Relaxed structures from a DFT study of these cases:
- an O vacancy with added N near the interface of amorphous Al2O3 on amorphous InGa3Zn2O8
- an O vacancy near the interface of amorphous Al2O3 on amorphous InGa3Zn2O8

They can include metastable forms and reference structures, such as a clean host or a free molecule. Learned potentials proposed many of the starting structures, and made any amorphous part.

A periodic cell (Al52Ga30In10NO157Zn20, net moment 1 μB), relaxed in r2SCAN:
270
Lattice="11 0 0 0 11 0 0 0 25.3497" pbc="T T T"
Ga 8.357 3.864 0.196
O 7.852 9.361 0.22
O 0.294 9.885 0.272
In 2.521 3.884 0.414
Zn 7.558 0.332 0.688
Zn 3.614 0.637 0.693
O 5.588 7.168 0.693
Ga 9.587 9.081 0.893
Ga 5.539 5.22 0.971
Ga 3.445 7.32 1.031
O 8.937 5.438 1.088
O 5.771 3.183 1.193
O 3.678 5.441 1.164
In 10.962 6.174 1.205
O 1.511 7.701 1.199
O 9.016 2.777 1.549
O 2.96 2.26 1.657
Zn 10.956 2.843 1.665
O 3.315 10.05 1.738
O 0.371 0.962 1.771
Zn 1.454 9.688 1.89
O 8.998 10.549 2.083
O 6.263 0.35 2.158
O 0.745 4.468 2.305
O 9.854 7.778 2.284
Ga 6.022 2.095 2.614
Zn 8.27 6.346 2.69
O 6 5.497 2.81
O 3.934 7.759 2.823
O 7.266 7.937 3.093
Ga 10.272 0.356 3.163
Zn 8.758 3.584 3.238
Ga 2.783 1.983 3.439
Ga 5.626 7.265 3.427
In 7.3 9.969 3.376
Ga 3.872 9.797 3.469
O 0.39 9.819 3.584
O 4.601 2.559 3.826
O 7.288 2.464 3.89
Zn 4.725 4.594 3.895
O 0.945 6.737 3.915
Ga 10.689 8.071 3.908
Ga 1.212 4.821 4.046
O 2.92 0.321 4.129
O 8.756 5.191 4.21
O 9.953 1.839 4.273
O 5.474 9.632 4.341
Zn 2.796 7.124 4.423
O 1.687 2.914 4.554
O 3.043 5.182 4.64
O 8.645 10.636 4.841
O 3.061 8.889 5.098
Zn 1.656 10.259 5.088
Ga 8.216 1.455 5.194
O 5.202 7.1 5.259
Ga 5.37 2.429 5.537
O 5.851 4.229 5.622
O 10.002 8.029 5.576
Zn 10.699 2.855 5.815
O 0.431 4.691 5.782
O 6.499 1.088 5.945
Ga 4.834 8.823 6.017
In 7.808 4.909 6.055
O 8.693 2.851 6.456
In 2.363 3.916 6.48
Zn 10.741 6.384 6.516
Zn 4.823 5.757 6.575
In 8.931 9.446 6.636
O 3.936 2.436 6.721
O 0.683 10.419 6.683
O 6.841 8.976 7.009
O 4.58 10.451 7.012
O 9.094 5.842 7.317
O 0.971 2.46 7.442
O 1.262 7.172 7.434
Ga 6.416 10.841 7.394
Zn 1.809 0.697 7.514
O 8.305 0.162 7.697
O 3.421 5.15 7.713
O 6.359 5.757 7.82
O 4.254 7.998 7.849
Ga 0.823 8.884 7.762
Ga 4.451 2.004 8.425
In 8.168 2.122 8.414
O 10.066 8.887 8.383
Zn 2.793 6.762 8.617
Ga 3.916 9.764 8.644
O 6.136 1.319 8.671
In 6.184 7.767 8.773
O 3.173 0.804 8.898
O 2.09 9.505 8.924
Zn 8.921 5.263 9.084
Ga 0.457 2.687 9.239
O 9.757 3.304 9.273
Ga 5.735 4.774 9.286
O 7.386 3.945 9.59
O 5.573 9.76 9.57
O 4.554 3.355 9.678
O 0.268 0.928 9.91
O 1.643 3.936 9.921
Ga 9.544 8.061 9.903
O 7.834 7.42 9.97
O 5.02 6.274 10.071
O 10.18 6.349 10.236
Zn 1.956 0.033 10.289
Zn 6.299 0.324 10.482
O 8.262 1.167 10.549
O 2.282 6.933 10.689
Ga 3.151 3.375 10.874
Ga 9.863 0.314 10.986
In 0.785 5.457 11.133
O 9.839 9.463 11.187
In 8.723 3.159 11.252
O 3.027 9.833 11.332
O 2.57 1.777 11.589
Zn 7.672 6.528 11.719
Ga 4.319 6.46 11.773
O 10.693 3.505 11.915
O 5.401 1.06 12.035
Ga 2.207 8.354 11.954
O 3.55 4.712 12.081
O 8.133 4.785 12.297
O 5.949 7.104 12.426
Zn 3.775 0.17 12.51
N 10.384 0.9 12.766
Ga 1.204 1.489 12.838
O 0.64 8.27 13.031
Ga 9.848 8.953 13.011
O 3.418 7.497 13.079
O 8.419 7.826 13.092
O 0.619 5.578 13.238
Ga 6.246 1.858 13.427
O 2.086 0.027 13.545
O 8.088 2.195 13.558
Al 10.941 4.005 13.599
Ga 6.664 8.315 13.624
O 6.006 3.671 13.682
Zn 4.156 4.183 13.794
O 6.54 10.113 13.828
Al 7.804 4.145 13.907
O 1.22 2.863 14.022
Al 0.729 6.973 14.276
O 9.731 10.022 14.503
Ga 9.414 0.966 14.584
O 9.528 4.113 14.636
O 7.459 5.618 14.891
Al 3.73 7.51 14.909
O 5.518 1.397 15.129
O 4.22 5.722 15.063
O 5.783 7.647 15.176
O 3.43 9.307 15.16
Al 2.078 10.47 15.2
O 2.081 6.76 15.314
O 10.352 7.282 15.3
Al 6.458 10.885 15.381
O 3.291 3.433 15.481
Al 5.862 5.833 15.725
Al 8.799 6.496 15.735
Al 1.435 2.526 15.823
O 8.064 0.426 15.91
O 10.535 1.934 15.856
Al 2.559 5.11 15.91
O 2.298 0.99 16.042
Al 10.015 8.99 16.023
O 0.866 4.277 16.137
O 8.326 8.216 16.14
O 0.741 9.646 16.064
Al 4.798 2.725 16.18
Al 9.88 3.612 16.412
O 5.826 4.147 16.535
O 5.789 9.818 16.583
Al 6.671 8.238 16.797
Al 4.129 9.358 16.814
O 8.152 2.906 16.949
O 9.045 5.217 16.97
O 4.072 7.639 17.037
O 6.718 6.4 17.255
Al 7.371 4.445 17.391
Al 8.046 1.25 17.493
O 2.711 5.295 17.648
O 2.948 10.233 17.648
O 4.374 1.955 17.666
O 1.609 2.537 17.819
Al 1.216 9.632 17.802
Al 2.749 1.053 17.933
O 10.264 9.121 18.094
O 10.377 3.469 18.233
Al 2.929 6.967 18.187
O 6.623 0.64 18.342
Al 1.251 4.345 18.258
O 1.482 7.968 18.265
O 9.451 0.831 18.479
O 6.964 8.562 18.518
O 0.964 0.207 18.612
Al 0.007 1.819 18.584
O 0.203 5.748 18.574
Al 9.556 5.069 18.978
Al 7.343 6.851 18.991
Al 10.84 7.437 18.986
O 7.601 4.787 19.115
O 9.086 6.88 19.141
Al 5.214 1.565 19.215
Al 9.552 10.266 19.348
Al 6.466 10.076 19.433
O 4.793 9.358 19.621
O 3.476 0.948 19.679
O 3.543 6.815 19.808
O 1.948 4.26 20.048
O 6.053 2.906 20.132
O 6.042 6.447 20.126
O 8.066 10.144 20.245
O 0.543 1.889 20.292
Al 1.077 0.145 20.499
Al 6.224 4.696 20.535
O 5.784 0.458 20.626
Al 4.986 7.845 20.644
O 2.194 9.739 20.59
O 9.889 4.696 20.69
O 0.287 7.483 20.7
Al 3.869 10.476 20.679
Al 3.021 5.483 20.817
O 10.537 10.303 20.78
Al 1.405 3.045 21.232
O 4.448 4.582 21.372
Al 6.659 1.804 21.484
Al 1.83 8.145 21.544
Al 0.152 5.809 21.565
O 6.346 8.643 21.558
O 8.339 2.34 21.947
O 1.91 6.248 21.95
O 3.687 8.229 21.898
Al 7.714 9.597 21.899
O 7.271 4.87 22.034
Al 8.95 4.199 22.134
O 2.769 2.435 22.246
O 1.099 0.382 22.296
O 0.534 3.993 22.399
O 4.005 10.933 22.486
Al 10.719 10.163 22.604
Al 4.209 3.381 22.652
O 9.189 9.049 22.725
O 5.704 2.454 22.838
O 9.867 6.009 22.788
O 7.196 0.117 22.851
O 0.915 8.817 23.044
Al 2.572 0.817 23.056
Al 6.647 5.757 23.444
O 5.078 6.386 23.384
Al 8.55 1.393 23.461
Al 9.32 7.458 23.545
Al 4.284 7.9 23.497
Al 5.465 10.802 23.524
O 10.027 0.471 23.886
O 9.332 3.7 23.911
O 7.647 7.107 24.032
Al 0.094 3.947 24.064
O 5.463 9.137 24.132
O 4.097 3.484 24.411
O 2.171 0.532 24.712
O 2.966 8 24.657
Al 5.748 2.599 24.76
O 6.685 4.568 24.817
Al 1.146 8.376 24.785
O 5.173 0.862 24.901
O 7.573 1.929 24.855
O 0.969 5.151 24.988
O 10.345 7.699 24.976
O 0.581 2.577 25.071
Al 6.644 8.186 25.063
Al 0.459 0.735 25.238

A periodic cell (Al52Ga30In10NO157Zn20, charge +1), relaxed in r2SCAN:
270
Lattice="11 0 0 0 11 0 0 0 25.3497" pbc="T T T"
Ga 8.331 3.893 0.246
O 7.849 9.367 0.21
O 0.294 9.906 0.282
In 2.527 3.901 0.421
Zn 7.512 0.313 0.629
Zn 3.615 0.653 0.704
O 5.58 7.193 0.661
Ga 9.588 9.1 0.893
Ga 5.539 5.242 0.956
Ga 3.461 7.35 1.012
O 8.951 5.474 1.066
O 5.802 3.202 1.189
O 3.683 5.466 1.154
In 10.982 6.203 1.206
O 1.527 7.727 1.185
O 9.033 2.814 1.571
O 2.973 2.279 1.663
Zn 10.971 2.865 1.694
O 3.316 10.063 1.739
O 0.379 0.984 1.794
Zn 1.456 9.698 1.901
O 6.269 0.365 2.148
O 9.006 10.563 2.075
O 0.768 4.494 2.306
O 9.869 7.793 2.284
Ga 6.043 2.108 2.611
Zn 8.287 6.362 2.69
O 6.016 5.519 2.787
O 3.954 7.78 2.81
O 7.281 7.959 3.071
Ga 10.268 0.367 3.174
Zn 8.772 3.599 3.272
Ga 2.797 2.002 3.445
Ga 5.645 7.285 3.411
In 7.316 9.991 3.359
Ga 3.889 9.823 3.464
O 0.396 9.834 3.596
O 4.617 2.579 3.819
O 7.3 2.475 3.899
Zn 4.747 4.611 3.877
O 0.966 6.761 3.902
Ga 10.699 8.085 3.915
Ga 1.235 4.851 4.045
O 2.936 0.341 4.135
O 8.765 5.219 4.226
O 9.965 1.866 4.284
O 5.494 9.661 4.334
Zn 2.816 7.15 4.394
O 1.704 2.937 4.564
O 3.07 5.207 4.643
O 8.667 10.659 4.829
O 3.079 8.907 5.093
Zn 1.673 10.277 5.088
Ga 8.233 1.474 5.207
O 5.233 7.125 5.244
Ga 5.387 2.451 5.529
O 5.867 4.252 5.605
O 10.018 8.035 5.588
Zn 10.708 2.904 5.809
O 0.459 4.725 5.782
O 6.519 1.12 5.959
Ga 4.855 8.845 5.998
In 7.817 4.941 6.076
O 8.715 2.88 6.475
In 2.39 3.943 6.47
Zn 4.837 5.774 6.542
Zn 10.743 6.395 6.537
In 8.959 9.481 6.626
O 3.954 2.465 6.718
O 0.683 10.44 6.678
O 6.883 8.996 7.017
O 4.611 10.464 7.002
O 9.127 5.807 7.365
Ga 6.438 10.859 7.39
Zn 1.765 0.743 7.515
O 0.967 2.531 7.488
O 1.265 7.182 7.46
O 8.328 0.203 7.684
O 3.459 5.157 7.731
O 6.368 5.758 7.801
O 4.291 8.015 7.817
Ga 0.835 8.905 7.759
Ga 4.447 2.008 8.421
In 8.158 2.154 8.412
O 10.079 8.921 8.382
Zn 2.849 6.818 8.558
Ga 3.934 9.776 8.623
O 6.132 1.326 8.681
In 6.215 7.769 8.756
O 3.167 0.802 8.855
O 2.112 9.494 8.92
Ga 5.666 4.774 9.241
Zn 8.899 5.298 9.15
Ga 0.414 2.71 9.265
O 9.72 3.325 9.438
O 7.32 3.936 9.589
O 5.583 9.744 9.568
O 4.482 3.359 9.684
O 0.278 0.931 9.873
Ga 9.561 8.097 9.896
O 7.876 7.376 9.95
O 5.057 6.29 10.057
O 1.519 3.89 10.169
O 10.242 6.402 10.243
Zn 1.986 0.047 10.263
Zn 6.303 0.296 10.478
O 8.233 1.116 10.54
O 2.445 7.019 10.695
Ga 9.886 0.374 10.985
Ga 3.135 3.329 10.951
In 0.924 5.665 11.102
O 9.863 9.524 11.183
In 8.501 3.086 11.284
O 3.084 9.843 11.291
O 2.627 1.672 11.589
Ga 4.297 6.489 11.737
Zn 7.648 6.516 11.717
O 5.42 1.054 12.035
Ga 2.257 8.431 12.014
O 3.521 4.734 12.088
O 8.216 4.791 12.3
O 10.353 2.737 12.376
O 5.934 7.081 12.426
Zn 3.869 0.068 12.532
N 10.415 1.246 12.69
Ga 1.327 1.294 12.884
O 0.603 8.1 12.898
Ga 9.842 8.901 12.955
O 0.494 5.371 13.12
O 3.448 7.534 13.101
O 8.374 7.846 13.055
Ga 6.199 1.845 13.466
O 8.023 2.163 13.59
O 6.001 3.677 13.63
Ga 6.618 8.305 13.628
O 2.119 10.801 13.561
Zn 4.168 4.204 13.795
O 6.455 10.101 13.845
O 1.412 2.733 13.947
Al 0.026 3.842 13.902
Al 7.79 4.152 13.906
Al 0.67 6.807 14.161
O 9.773 10.051 14.388
Ga 9.377 0.984 14.537
O 9.454 4.122 14.676
O 7.425 5.622 14.883
Al 3.709 7.502 14.938
O 4.206 5.718 15.074
O 5.494 1.393 15.163
O 2.034 6.714 15.203
O 10.319 7.246 15.176
O 5.794 7.639 15.205
O 3.469 9.268 15.241
Al 2.118 10.401 15.285
Al 6.42 10.863 15.41
O 3.3 3.428 15.505
O 10.53 1.973 15.747
O 0.815 4.269 15.74
Al 5.846 5.842 15.749
Al 8.793 6.457 15.713
Al 1.51 2.517 15.779
O 8.056 0.391 15.898
Al 2.522 5.095 15.85
Al 10.017 8.976 15.89
O 2.306 0.971 16.027
O 8.366 8.205 16.131
O 0.7 9.621 16.074
Al 4.788 2.72 16.219
Al 9.799 3.576 16.415
O 5.815 4.145 16.546
O 5.789 9.782 16.622
Al 6.719 8.236 16.812
Al 4.142 9.293 16.939
O 8.127 2.882 16.969
O 9.027 5.208 16.984
O 4.02 7.558 17.038
O 6.727 6.392 17.27
Al 7.352 4.434 17.412
Al 8.012 1.212 17.498
O 2.587 5.254 17.594
O 2.884 10.211 17.611
O 4.351 1.942 17.693
O 1.593 2.585 17.744
Al 1.153 9.611 17.831
Al 2.724 1.036 17.93
O 10.395 3.48 18.194
Al 2.864 6.909 18.179
O 10.282 9.121 18.188
O 1.458 7.945 18.274
O 6.604 0.616 18.358
O 9.459 0.84 18.442
Al 1.253 4.324 18.406
O 6.984 8.539 18.541
O 0.965 0.238 18.585
Al 10.999 1.82 18.56
O 0.199 5.739 18.605
Al 9.542 5.072 18.977
Al 7.332 6.83 19.016
Al 10.814 7.444 19.019
O 7.597 4.757 19.133
Al 5.209 1.533 19.231
O 9.073 6.861 19.16
Al 9.552 10.299 19.364
O 4.708 9.325 19.498
Al 6.444 9.991 19.526
O 3.408 0.937 19.681
O 3.524 6.753 19.779
O 1.97 4.245 20.099
O 6.021 6.409 20.13
O 6.059 2.843 20.18
O 0.552 1.924 20.257
O 8.074 10.241 20.255
Al 1.097 0.174 20.484
Al 6.216 4.644 20.55
O 5.691 0.397 20.615
Al 4.945 7.822 20.558
O 2.169 9.734 20.582
O 9.904 4.697 20.686
O 0.26 7.476 20.735
Al 3.861 10.46 20.659
O 10.546 10.351 20.786
Al 3.034 5.481 20.87
Al 1.41 3.017 21.273
O 6.35 8.74 21.321
O 4.455 4.564 21.391
Al 6.677 1.689 21.547
Al 1.804 8.165 21.549
Al 0.15 5.804 21.59
O 3.693 8.224 21.848
O 8.356 2.362 21.936
Al 7.704 9.652 21.892
O 7.274 4.873 22.034
O 1.905 6.26 21.972
Al 8.942 4.206 22.102
O 1.096 0.44 22.279
O 2.78 2.438 22.275
O 0.531 3.989 22.412
O 3.971 10.911 22.488
Al 10.709 10.22 22.604
Al 4.228 3.367 22.67
O 9.176 9.08 22.722
O 7.102 0.143 22.775
O 9.853 5.968 22.826
O 5.711 2.438 22.859
O 0.908 8.865 23.041
Al 2.568 0.816 23.066
O 5.078 6.399 23.345
Al 6.645 5.771 23.429
Al 8.745 1.705 23.55
Al 9.326 7.475 23.532
Al 4.274 7.907 23.461
Al 5.443 10.816 23.505
O 10.062 0.546 23.911
O 9.339 3.579 23.91
O 7.641 7.136 23.985
O 5.49 9.128 24.049
Al 0.106 3.961 24.08
O 4.114 3.491 24.428
O 2.97 8.03 24.633
O 2.172 0.539 24.722
Al 5.752 2.584 24.766
O 6.705 4.607 24.816
Al 1.148 8.413 24.781
O 5.182 0.845 24.916
O 7.574 1.953 24.87
O 0.971 5.176 24.985
O 10.349 7.722 24.963
Al 6.645 8.2 25.034
O 0.606 2.605 25.096
Al 0.474 0.756 25.268

A periodic cell (Al52Ga30In10NO157Zn20, charge -1), relaxed in r2SCAN:
270
Lattice="11 0 0 0 11 0 0 0 25.3497" pbc="T T T"
Ga 8.342 3.908 0.245
O 7.842 9.374 0.188
O 0.266 9.899 0.273
In 2.491 3.894 0.449
Zn 7.561 0.341 0.708
Zn 3.594 0.65 0.689
O 5.551 7.19 0.664
Ga 9.559 9.09 0.907
Ga 5.521 5.244 0.973
Ga 3.422 7.339 1.016
O 8.929 5.484 1.108
O 5.774 3.202 1.206
O 3.659 5.459 1.164
In 10.962 6.188 1.246
O 1.495 7.724 1.191
O 8.95 2.83 1.63
O 2.931 2.253 1.655
Zn 10.894 2.83 1.725
O 3.264 10.063 1.717
O 0.299 0.949 1.821
Zn 1.396 9.735 1.913
O 8.958 10.568 2.062
O 6.233 0.37 2.154
O 0.756 4.443 2.303
O 9.836 7.798 2.294
Ga 6.067 2.121 2.633
Zn 8.246 6.349 2.739
O 5.987 5.547 2.799
O 3.906 7.782 2.804
O 7.244 7.977 3.057
Ga 10.177 0.34 3.252
Ga 2.806 1.997 3.446
Zn 8.729 3.571 3.382
Ga 5.606 7.321 3.428
Ga 3.821 9.81 3.445
In 7.251 10.007 3.401
O 0.354 9.815 3.61
O 4.608 2.593 3.799
O 0.904 6.703 3.842
Zn 4.723 4.624 3.885
Ga 10.667 8.058 3.931
O 7.276 2.435 3.978
O 2.883 0.323 4.124
Ga 1.22 4.792 4.058
O 8.719 5.231 4.282
Zn 2.738 7.126 4.349
O 5.412 9.607 4.327
O 9.933 1.864 4.372
O 1.72 2.928 4.557
O 3.043 5.21 4.634
O 8.719 10.615 4.749
O 2.957 8.889 5.068
Zn 1.603 10.326 5.119
O 5.169 7.152 5.248
Ga 8.257 1.404 5.403
Ga 5.453 2.478 5.486
O 5.862 4.287 5.594
O 9.999 7.972 5.603
O 6.436 1.006 5.824
O 0.456 4.692 5.802
Zn 10.596 2.938 5.924
Ga 4.652 8.816 6.003
In 7.789 5 6.177
O 8.631 2.972 6.53
In 2.38 3.846 6.494
Zn 4.771 5.782 6.514
Zn 10.733 6.346 6.585
In 9.075 9.523 6.636
O 4.021 2.458 6.685
O 0.545 10.324 6.675
O 4.6 10.411 7.002
O 7.035 9.073 7.162
O 8.444 0.438 7.322
Ga 6.442 10.85 7.292
O 0.914 2.445 7.457
O 9.147 5.8 7.472
O 1.279 7.109 7.487
Zn 1.541 0.589 7.721
O 3.453 5.112 7.708
O 6.314 5.89 7.739
O 4.218 8.01 7.828
Ga 0.812 8.804 7.795
Ga 4.468 1.951 8.38
O 10.063 8.887 8.433
In 8.132 2.172 8.538
O 6.145 1.205 8.627
Zn 2.833 6.705 8.671
Ga 3.904 9.782 8.65
In 6.185 7.811 8.775
O 3.162 0.79 8.857
O 2.055 9.575 8.873
Ga 5.655 4.794 9.147
Zn 8.902 5.135 9.23
Ga 0.45 2.711 9.262
O 7.284 3.96 9.348
O 9.738 3.236 9.534
O 4.548 3.314 9.628
O 5.485 9.694 9.665
O 0.284 0.873 9.794
O 1.651 3.967 9.861
Ga 9.507 7.984 9.899
O 4.938 6.272 10.015
O 7.781 7.426 10.035
Zn 1.997 0.068 10.333
O 10.115 6.303 10.349
Zn 6.319 0.245 10.496
O 8.245 0.998 10.471
O 2.2 6.954 10.666
Ga 3.136 3.362 10.814
Ga 9.89 0.191 10.923
In 0.792 5.465 11.214
O 9.888 9.361 11.176
O 3.029 9.819 11.331
O 2.525 1.766 11.531
In 9.142 2.805 11.656
Zn 7.815 6.364 11.712
Ga 4.42 6.397 11.782
Ga 2.235 8.326 11.948
O 5.383 1.03 12.034
O 3.57 4.682 12.044
O 10.967 3.719 12.069
O 8.139 4.546 12.19
O 6.066 6.927 12.444
Zn 3.73 0.193 12.51
N 10.266 1.04 12.592
Ga 1.094 1.495 12.762
O 3.507 7.486 13.039
Ga 9.895 8.937 13.005
O 8.515 7.724 13.112
O 0.715 8.336 13.1
Ga 6.2 1.882 13.401
O 0.813 5.682 13.361
O 2.039 0.052 13.514
O 8.033 2.174 13.636
Ga 6.745 8.22 13.585
O 5.97 3.681 13.715
Al 0.186 4.114 13.84
Zn 4.095 4.139 13.774
O 6.604 10.018 13.785
Al 7.812 4.117 13.87
O 1.348 2.776 14.007
Al 0.805 7.076 14.369
Ga 9.461 0.928 14.482
O 9.744 9.997 14.498
O 9.557 4.112 14.595
O 7.483 5.598 14.853
Al 3.793 7.519 14.868
O 4.218 5.704 15.041
O 5.525 1.349 15.106
O 5.784 7.612 15.138
O 3.443 9.317 15.137
Al 2.071 10.472 15.15
Al 6.504 10.84 15.311
O 2.159 6.853 15.402
O 10.393 7.294 15.367
O 3.319 3.424 15.508
Al 5.877 5.79 15.677
Al 8.825 6.486 15.698
O 10.559 1.925 15.82
Al 1.502 2.51 15.787
O 8.091 0.396 15.88
O 0.874 4.304 15.863
Al 2.577 5.132 15.883
Al 10.003 9 16.028
O 2.33 0.961 16.051
O 8.314 8.193 16.12
O 0.753 9.651 16.055
Al 4.833 2.695 16.155
Al 9.855 3.579 16.363
O 5.846 4.124 16.519
O 5.809 9.809 16.539
Al 6.648 8.21 16.771
Al 4.144 9.373 16.785
O 8.162 2.893 16.943
O 9.053 5.205 16.947
O 4.143 7.662 17.072
O 6.717 6.372 17.228
Al 8.054 1.223 17.448
Al 7.381 4.442 17.375
O 2.676 5.292 17.633
O 4.401 1.948 17.655
O 2.982 10.223 17.672
O 1.632 2.581 17.765
Al 1.245 9.641 17.782
Al 2.774 1.052 17.914
O 10.268 9.133 18.086
O 10.416 3.484 18.181
Al 2.946 6.977 18.161
O 6.638 0.633 18.333
O 1.492 7.975 18.255
Al 1.283 4.343 18.351
O 9.461 0.833 18.457
Al 0.019 1.821 18.53
O 6.954 8.551 18.495
O 0.989 0.229 18.581
O 0.219 5.748 18.579
Al 9.56 5.074 18.949
Al 7.343 6.843 18.961
Al 10.847 7.448 18.964
O 7.612 4.788 19.101
O 9.092 6.883 19.105
Al 5.233 1.571 19.208
Al 9.549 10.273 19.336
Al 6.47 10.074 19.404
O 4.804 9.367 19.638
O 3.482 0.969 19.673
O 3.54 6.805 19.795
O 6.059 2.916 20.132
O 1.954 4.257 20.085
O 6.045 6.447 20.108
O 0.554 1.914 20.246
O 8.063 10.13 20.232
Al 1.079 0.168 20.476
Al 6.231 4.702 20.534
O 5.791 0.47 20.621
Al 4.99 7.846 20.641
O 2.194 9.761 20.586
O 9.889 4.707 20.671
O 0.282 7.506 20.684
Al 3.873 10.497 20.673
Al 3.024 5.499 20.837
O 10.538 10.329 20.763
Al 1.376 3.039 21.262
O 4.447 4.588 21.381
Al 6.657 1.817 21.493
Al 0.13 5.837 21.549
Al 1.819 8.169 21.54
O 6.348 8.625 21.572
O 1.885 6.254 21.948
O 3.675 8.224 21.888
Al 7.702 9.602 21.892
O 8.338 2.356 21.965
O 7.273 4.881 22.032
Al 8.963 4.225 22.146
O 1.088 0.424 22.271
O 2.755 2.458 22.267
O 0.475 3.975 22.417
O 3.991 10.95 22.482
Al 10.711 10.194 22.595
Al 4.202 3.398 22.672
O 9.184 9.067 22.713
O 7.181 0.129 22.843
O 5.698 2.47 22.846
O 9.842 6.038 22.76
O 0.907 8.849 23.037
Al 2.555 0.831 23.062
Al 6.64 5.766 23.442
O 5.069 6.392 23.363
Al 8.532 1.399 23.473
Al 9.306 7.48 23.547
Al 4.272 7.906 23.491
Al 5.45 10.819 23.524
O 10.017 0.486 23.877
O 9.303 3.751 23.946
O 7.634 7.12 24.028
Al 0.068 3.948 24.097
O 5.443 9.152 24.123
O 4.084 3.498 24.43
O 2.944 8.007 24.638
O 2.133 0.551 24.712
Al 5.741 2.613 24.779
O 6.673 4.59 24.826
Al 1.122 8.396 24.788
O 5.148 0.879 24.895
O 7.565 1.932 24.87
O 0.951 5.159 25
O 10.334 7.71 24.972
O 0.526 2.581 25.115
Al 6.628 8.202 25.056
Al 0.426 0.747 25.274
